Relaxed structures from a DFT study of O2 adsorbed on bare RuAl(110)

They can include metastable forms and reference structures, such as a clean host or a free molecule. Learned potentials proposed many of the starting structures, and made any amorphous part.

A slab (32 Al, 2 O and 32 Ru atoms, net moment 0.3 μB), relaxed in r2SCAN+rVV10 with the first 32 atoms held:
66
Lattice="11.9071 0 0 -5.9535 8.4196 0 0 0 23" pbc="T T F"
Al 1.488 0 5
Al 4.465 0 5
Al 7.442 0 5
Al 10.419 0 5
Ru 0 2.105 5
Ru 2.977 2.105 5
Ru 5.954 2.105 5
Ru 8.93 2.105 5
Al -1.488 4.21 5
Al 1.488 4.21 5
Al 4.465 4.21 5
Al 7.442 4.21 5
Ru -2.977 6.315 5
Ru 0 6.315 5
Ru 2.977 6.315 5
Ru 5.954 6.315 5
Ru 0 0 7.105
Ru 2.977 0 7.105
Ru 5.954 0 7.105
Ru 8.93 0 7.105
Al -1.488 2.105 7.105
Al 1.488 2.105 7.105
Al 4.465 2.105 7.105
Al 7.442 2.105 7.105
Ru -2.977 4.21 7.105
Ru 0 4.21 7.105
Ru 2.977 4.21 7.105
Ru 5.954 4.21 7.105
Al -4.465 6.315 7.105
Al -1.488 6.315 7.105
Al 1.488 6.315 7.105
Al 4.465 6.315 7.105
Al 4.457 0.002 9.198
Al 7.452 0.015 9.184
Al 10.417 -0.001 9.183
Ru 0 2.105 9.195
Ru 2.966 2.101 9.186
Ru 5.954 2.105 9.183
Ru 8.941 2.109 9.186
Al -1.482 4.228 9.178
Al 1.49 4.211 9.183
Al 4.455 4.195 9.183
Al 7.45 4.208 9.198
Ru -2.977 6.315 9.181
Ru 0.009 6.318 9.21
Ru 2.977 6.315 9.247
Ru 5.945 6.312 9.21
Al -4.472 8.402 9.177
Al 1.459 2.031 11.243
Al -1.459 2.18 11.242
Ru 11.879 0.001 11.334
Ru 5.969 0.113 11.27
Ru 8.971 0.087 11.336
Al 4.391 2.055 11.311
Al 7.517 2.155 11.311
Ru 2.936 4.124 11.336
Ru 5.938 4.097 11.27
Ru -2.905 4.24 11.28
Ru 0.028 4.21 11.334
Al 4.49 6.114 11.295
Al 7.434 6.226 11.278
Al -1.48 6.404 11.278
Al 1.464 6.516 11.295
Ru -3.049 8.39 11.28
O 1.517 5.102 12.379
O 4.438 7.529 12.379

A slab (32 Al and 32 Ru atoms, net moment 0.1 μB), relaxed in r2SCAN+rVV10 with the first 32 atoms held:
64
Lattice="11.9071 0 0 -5.9535 8.4196 0 0 0 23" pbc="T T F"
Al 1.488 0 5
Al 4.465 0 5
Al 7.442 0 5
Al 10.419 0 5
Ru 0 2.105 5
Ru 2.977 2.105 5
Ru 5.954 2.105 5
Ru 8.93 2.105 5
Al -1.488 4.21 5
Al 1.488 4.21 5
Al 4.465 4.21 5
Al 7.442 4.21 5
Ru -2.977 6.315 5
Ru 0 6.315 5
Ru 2.977 6.315 5
Ru 5.954 6.315 5
Ru 0 0 7.105
Ru 2.977 0 7.105
Ru 5.954 0 7.105
Ru 8.93 0 7.105
Al -1.488 2.105 7.105
Al 1.488 2.105 7.105
Al 4.465 2.105 7.105
Al 7.442 2.105 7.105
Ru -2.977 4.21 7.105
Ru 0 4.21 7.105
Ru 2.977 4.21 7.105
Ru 5.954 4.21 7.105
Al -4.465 6.315 7.105
Al -1.488 6.315 7.105
Al 1.488 6.315 7.105
Al 4.465 6.315 7.105
Al 1.488 0.001 9.187
Al 4.465 0 9.187
Al 7.442 0.001 9.188
Al 10.419 0 9.187
Ru 0 2.105 9.196
Ru 2.977 2.105 9.196
Ru 5.954 2.106 9.196
Ru 8.93 2.106 9.196
Al -1.487 4.21 9.188
Al 1.488 4.21 9.189
Al 4.464 4.21 9.188
Al 7.442 4.21 9.187
Ru -2.977 6.314 9.196
Ru 0 6.315 9.196
Ru 2.977 6.315 9.196
Ru 5.954 6.314 9.196
Ru -0.001 -0.001 11.291
Ru 2.977 0 11.291
Ru 5.952 0.001 11.291
Ru 8.932 0.001 11.291
Al -1.487 2.106 11.288
Al 1.488 2.104 11.288
Al 4.464 2.106 11.288
Al 7.442 2.104 11.288
Ru -2.977 4.21 11.291
Ru 0.001 4.21 11.293
Ru 2.975 4.21 11.293
Ru 5.955 4.21 11.291
Al -4.465 6.315 11.288
Al -1.488 6.314 11.288
Al 1.488 6.316 11.288
Al 4.464 6.314 11.288

A slab (32 Al, 2 O and 32 Ru atoms), relaxed in rev-vdW-DF2 with the first 32 atoms held:
66
Lattice="11.9714 0 0 -5.9857 8.465 0 0 0 23.1242" pbc="T T F"
Al 1.496 0 5.027
Al 4.489 0 5.027
Al 7.482 0 5.027
Al 10.475 0 5.027
Ru 0 2.116 5.027
Ru 2.993 2.116 5.027
Ru 5.986 2.116 5.027
Ru 8.978 2.116 5.027
Al -1.496 4.233 5.027
Al 1.496 4.233 5.027
Al 4.489 4.233 5.027
Al 7.482 4.233 5.027
Ru -2.993 6.349 5.027
Ru 0 6.349 5.027
Ru 2.993 6.349 5.027
Ru 5.986 6.349 5.027
Ru 0 0 7.143
Ru 2.993 0 7.143
Ru 5.986 0 7.143
Ru 8.978 0 7.143
Al -1.496 2.116 7.143
Al 1.496 2.116 7.143
Al 4.489 2.116 7.143
Al 7.482 2.116 7.143
Ru -2.993 4.233 7.143
Ru 0 4.233 7.143
Ru 2.993 4.233 7.143
Ru 5.986 4.233 7.143
Al -4.489 6.349 7.143
Al -1.496 6.349 7.143
Al 1.496 6.349 7.143
Al 4.489 6.349 7.143
Al 1.501 0.004 9.223
Al 4.489 0 9.223
Al 10.475 0 9.218
Ru 0.004 2.116 9.241
Ru 2.991 2.119 9.242
Al -1.492 4.231 9.221
Al 1.496 4.233 9.237
Al 4.485 4.235 9.221
Ru 0.002 6.346 9.242
Ru 2.99 6.35 9.241
Al 1.492 8.462 9.224
Ru 5.982 2.13 9.253
Ru 8.98 2.128 9.255
Al 7.482 4.233 9.283
Ru -2.99 6.335 9.253
Ru 5.984 6.337 9.255
Ru -0.012 0.029 11.312
Ru 3.004 0.028 11.322
Al 7.481 2.026 11.309
Ru -0.032 4.234 11.322
Ru 3.024 4.231 11.322
Al -4.488 6.438 11.309
Ru -0.013 8.438 11.322
Ru 3.006 8.436 11.312
Al 1.495 2.149 11.383
Al 4.503 2.121 11.366
Al 10.465 2.121 11.365
Al -1.511 6.345 11.366
Al 1.497 6.317 11.383
Al 4.5 6.345 11.365
Ru 6.055 4.237 11.491
Ru 8.91 4.229 11.491
O 6.781 4.236 13.298
O 8.182 4.229 13.297

A slab (32 Al, 2 O and 32 Ru atoms), relaxed in vdW-DF2 with the first 32 atoms held:
66
Lattice="12.2309 0 0 -6.1155 8.6486 0 0 0 23.6256" pbc="T T F"
Al 1.528 0 5.136
Al 4.586 0 5.136
Al 7.644 0 5.136
Al 10.702 0 5.136
Ru 0 2.162 5.136
Ru 3.058 2.162 5.136
Ru 6.116 2.162 5.136
Ru 9.173 2.162 5.136
Al -1.529 4.324 5.136
Al 1.529 4.324 5.136
Al 4.586 4.324 5.136
Al 7.644 4.324 5.136
Ru -3.058 6.487 5.136
Ru 0 6.487 5.136
Ru 3.058 6.487 5.136
Ru 6.116 6.487 5.136
Ru 0 0 7.298
Ru 3.058 0 7.298
Ru 6.116 0 7.298
Ru 9.173 0 7.298
Al -1.528 2.162 7.298
Al 1.529 2.162 7.298
Al 4.586 2.162 7.298
Al 7.644 2.162 7.298
Ru -3.058 4.324 7.298
Ru 0 4.324 7.298
Ru 3.058 4.324 7.298
Ru 6.116 4.324 7.298
Al -4.586 6.487 7.298
Al -1.528 6.487 7.298
Al 1.529 6.487 7.298
Al 4.586 6.487 7.298
Al 1.533 0.003 9.421
Al 4.586 0 9.422
Al 10.702 0 9.418
Ru 0.004 2.16 9.436
Ru 3.056 2.165 9.437
Al -1.52 4.322 9.417
Al 1.529 4.324 9.437
Al 4.579 4.327 9.417
Ru 0.002 6.484 9.437
Ru 3.054 6.489 9.436
Al 1.524 8.646 9.422
Ru 6.11 2.183 9.453
Ru 9.177 2.18 9.454
Al 7.644 4.324 9.489
Ru -3.052 6.466 9.453
Ru 6.112 6.469 9.454
Al 7.642 2.061 11.538
Al -4.584 6.587 11.538
Ru -0.011 0.03 11.562
Ru 3.068 0.029 11.571
Al 1.528 2.199 11.624
Al 4.598 2.165 11.606
Al 10.694 2.165 11.603
Ru -0.035 4.325 11.572
Ru 3.092 4.324 11.572
Al 1.529 6.45 11.624
Al -1.542 6.484 11.606
Al 4.595 6.484 11.603
Ru -0.012 8.621 11.571
Ru 3.069 8.618 11.562
Ru 6.186 4.33 11.769
Ru 9.104 4.319 11.769
O 6.903 4.326 13.608
O 8.385 4.323 13.607

A slab (32 Al, 2 O and 32 Ru atoms), relaxed in RPBE with the first 32 atoms held:
66
Lattice="12.0857 0 0 -6.0428 8.5458 0 0 0 23.345" pbc="T T F"
Al 1.51 0 5.075
Al 4.532 0 5.075
Al 7.554 0 5.075
Al 10.575 0 5.075
Ru 0 2.137 5.075
Ru 3.022 2.137 5.075
Ru 6.043 2.137 5.075
Ru 9.064 2.137 5.075
Al -1.51 4.273 5.075
Al 1.51 4.273 5.075
Al 4.532 4.273 5.075
Al 7.554 4.273 5.075
Ru -3.022 6.41 5.075
Ru 0 6.41 5.075
Ru 3.022 6.41 5.075
Ru 6.043 6.41 5.075
Ru 0 0 7.212
Ru 3.022 0 7.212
Ru 6.043 0 7.212
Ru 9.064 0 7.212
Al -1.51 2.137 7.212
Al 1.51 2.137 7.212
Al 4.532 2.137 7.212
Al 7.554 2.137 7.212
Ru -3.022 4.273 7.212
Ru 0 4.273 7.212
Ru 3.022 4.273 7.212
Ru 6.043 4.273 7.212
Al -4.532 6.41 7.212
Al -1.51 6.41 7.212
Al 1.51 6.41 7.212
Al 4.532 6.41 7.212
Al 1.515 0.006 9.318
Al 4.532 0 9.319
Al 10.575 0 9.315
Ru 0.003 2.135 9.323
Ru 3.021 2.14 9.324
Ru 9.065 2.147 9.336
Ru 6.04 2.15 9.335
Al -1.507 4.271 9.314
Al 1.51 4.273 9.332
Al 4.528 4.276 9.314
Ru -3.018 6.396 9.335
Ru 0.001 6.406 9.324
Ru 3.019 6.411 9.323
Ru 6.042 6.399 9.336
Al 1.506 8.541 9.319
Al 7.554 4.273 9.384
Ru -0.01 0.027 11.43
Ru 3.03 0.027 11.439
Al 4.545 2.141 11.449
Al 7.551 2.052 11.393
Al 10.567 2.14 11.447
Ru -0.034 4.274 11.439
Ru 3.055 4.272 11.439
Al -1.524 6.406 11.449
Al 4.541 6.406 11.447
Al -4.529 6.493 11.393
Ru -0.01 8.52 11.439
Ru 3.032 8.518 11.43
Al 1.51 2.169 11.463
Al 1.511 6.377 11.463
Ru 6.115 4.278 11.626
Ru 8.994 4.268 11.626
O 6.851 4.277 13.441
O 8.255 4.269 13.44

A slab (32 Al, 2 O and 32 Ru atoms), relaxed in rev-vdW-DF2 with the first 32 atoms held:
66
Lattice="11.9714 0 0 -5.9857 8.465 0 0 0 23.1242" pbc="T T F"
Al 1.496 0 5.027
Al 4.489 0 5.027
Al 7.482 0 5.027
Al 10.475 0 5.027
Ru 0 2.116 5.027
Ru 2.993 2.116 5.027
Ru 5.986 2.116 5.027
Ru 8.978 2.116 5.027
Al -1.496 4.233 5.027
Al 1.496 4.233 5.027
Al 4.489 4.233 5.027
Al 7.482 4.233 5.027
Ru -2.993 6.349 5.027
Ru 0 6.349 5.027
Ru 2.993 6.349 5.027
Ru 5.986 6.349 5.027
Ru 0 0 7.143
Ru 2.993 0 7.143
Ru 5.986 0 7.143
Ru 8.978 0 7.143
Al -1.496 2.116 7.143
Al 1.496 2.116 7.143
Al 4.489 2.116 7.143
Al 7.482 2.116 7.143
Ru -2.993 4.233 7.143
Ru 0 4.233 7.143
Ru 2.993 4.233 7.143
Ru 5.986 4.233 7.143
Al -4.489 6.349 7.143
Al -1.496 6.349 7.143
Al 1.496 6.349 7.143
Al 4.489 6.349 7.143
Al 4.485 0.003 9.223
Al 7.484 0.007 9.24
Al 10.477 0.002 9.226
Ru -0.001 2.114 9.241
Ru 2.994 2.116 9.243
Ru 5.985 2.117 9.243
Ru 8.979 2.119 9.241
Al -1.499 4.23 9.225
Al 1.494 4.225 9.24
Al 4.494 4.23 9.223
Al 7.482 4.238 9.212
Ru -2.986 6.349 9.249
Ru 5.979 6.349 9.249
Al -4.489 8.46 9.212
Ru 0.005 6.35 9.268
Ru 2.988 6.348 9.267
Ru 0.04 0.012 11.317
Ru 2.954 0.014 11.316
Ru 5.942 0.002 11.299
Al 7.486 2.043 11.333
Al -1.496 2.116 11.33
Al 4.489 2.117 11.332
Al 1.493 2.191 11.333
Ru -0.044 4.237 11.304
Ru 3.037 4.232 11.299
Ru 6.024 4.219 11.316
Ru 8.94 4.221 11.318
Ru 3.037 8.461 11.304
Al -4.489 6.349 11.38
Al 1.496 6.349 11.544
Al 4.601 6.347 11.482
Al -1.608 6.351 11.482
O -0.069 6.317 12.454
O 3.062 6.38 12.453

A slab (32 Al, 2 O and 32 Ru atoms), relaxed in vdW-DF2 with the first 32 atoms held:
66
Lattice="12.2309 0 0 -6.1155 8.6486 0 0 0 23.6256" pbc="T T F"
Al 1.528 0 5.136
Al 4.586 0 5.136
Al 7.644 0 5.136
Al 10.702 0 5.136
Ru 0 2.162 5.136
Ru 3.058 2.162 5.136
Ru 6.116 2.162 5.136
Ru 9.173 2.162 5.136
Al -1.529 4.324 5.136
Al 1.529 4.324 5.136
Al 4.586 4.324 5.136
Al 7.644 4.324 5.136
Ru -3.058 6.487 5.136
Ru 0 6.487 5.136
Ru 3.058 6.487 5.136
Ru 6.116 6.487 5.136
Ru 0 0 7.298
Ru 3.058 0 7.298
Ru 6.116 0 7.298
Ru 9.173 0 7.298
Al -1.528 2.162 7.298
Al 1.529 2.162 7.298
Al 4.586 2.162 7.298
Al 7.644 2.162 7.298
Ru -3.058 4.324 7.298
Ru 0 4.324 7.298
Ru 3.058 4.324 7.298
Ru 6.116 4.324 7.298
Al -4.586 6.487 7.298
Al -1.528 6.487 7.298
Al 1.529 6.487 7.298
Al 4.586 6.487 7.298
Al 4.59 0.001 9.421
Al 7.647 0.016 9.437
Al 10.697 0.001 9.424
Ru 0 2.148 9.43
Ru 3.058 2.151 9.431
Ru 6.115 2.174 9.431
Ru 9.174 2.176 9.43
Al -1.523 4.324 9.424
Al 1.527 4.309 9.437
Al 4.583 4.324 9.421
Al 7.644 4.34 9.416
Al -4.586 8.633 9.415
Ru -3.041 6.487 9.451
Ru 0.015 6.488 9.467
Ru 3.043 6.486 9.467
Ru 6.099 6.487 9.451
Ru 6.083 0.059 11.543
Ru 9.204 0.053 11.547
Ru -0.031 4.272 11.547
Ru 3.09 4.266 11.543
Al 7.65 2.133 11.57
Al -1.529 2.162 11.564
Al 1.524 2.193 11.57
Al 4.586 2.163 11.565
Ru 6.134 4.331 11.566
Ru 9.153 4.335 11.566
Al -4.586 6.486 11.63
Ru -6.095 8.639 11.566
Ru -3.076 8.643 11.565
Al -1.608 6.489 11.771
Al 4.666 6.485 11.771
Al 1.529 6.487 11.854
O -0.054 6.452 12.721
O 3.111 6.521 12.72

A slab (32 Al, 2 O and 32 Ru atoms), relaxed in RPBE with the first 32 atoms held:
66
Lattice="12.0857 0 0 -6.0428 8.5458 0 0 0 23.345" pbc="T T F"
Al 1.51 0 5.075
Al 4.532 0 5.075
Al 7.554 0 5.075
Al 10.575 0 5.075
Ru 0 2.137 5.075
Ru 3.022 2.137 5.075
Ru 6.043 2.137 5.075
Ru 9.064 2.137 5.075
Al -1.51 4.273 5.075
Al 1.51 4.273 5.075
Al 4.532 4.273 5.075
Al 7.554 4.273 5.075
Ru -3.022 6.41 5.075
Ru 0 6.41 5.075
Ru 3.022 6.41 5.075
Ru 6.043 6.41 5.075
Ru 0 0 7.212
Ru 3.022 0 7.212
Ru 6.043 0 7.212
Ru 9.064 0 7.212
Al -1.51 2.137 7.212
Al 1.51 2.137 7.212
Al 4.532 2.137 7.212
Al 7.554 2.137 7.212
Ru -3.022 4.273 7.212
Ru 0 4.273 7.212
Ru 3.022 4.273 7.212
Ru 6.043 4.273 7.212
Al -4.532 6.41 7.212
Al -1.51 6.41 7.212
Al 1.51 6.41 7.212
Al 4.532 6.41 7.212
Al 4.53 0.003 9.316
Al 7.557 0.01 9.331
Al 10.575 0.002 9.319
Ru -0.001 2.131 9.322
Ru 3.022 2.134 9.323
Ru 6.043 2.14 9.323
Ru 9.065 2.142 9.322
Al -1.51 4.271 9.319
Al 1.507 4.263 9.331
Al 4.535 4.271 9.316
Al 7.553 4.281 9.31
Ru -3.012 6.409 9.334
Ru 6.034 6.41 9.334
Al -4.532 8.538 9.309
Ru 0.009 6.411 9.354
Ru 3.012 6.408 9.354
Ru 0.031 0.006 11.433
Ru 2.993 0.009 11.432
Ru 6.006 0.017 11.411
Ru 9.101 0.009 11.419
Al -1.51 2.137 11.414
Al 4.532 2.137 11.414
Al 7.559 2.081 11.418
Al 1.506 2.193 11.418
Ru -0.036 4.264 11.419
Ru 3.059 4.257 11.411
Ru 6.071 4.265 11.432
Ru 9.034 4.268 11.433
Al -4.532 6.409 11.462
Al -1.589 6.412 11.563
Al 4.61 6.408 11.563
Al 1.511 6.41 11.658
O -0.064 6.363 12.593
O 3.085 6.456 12.593
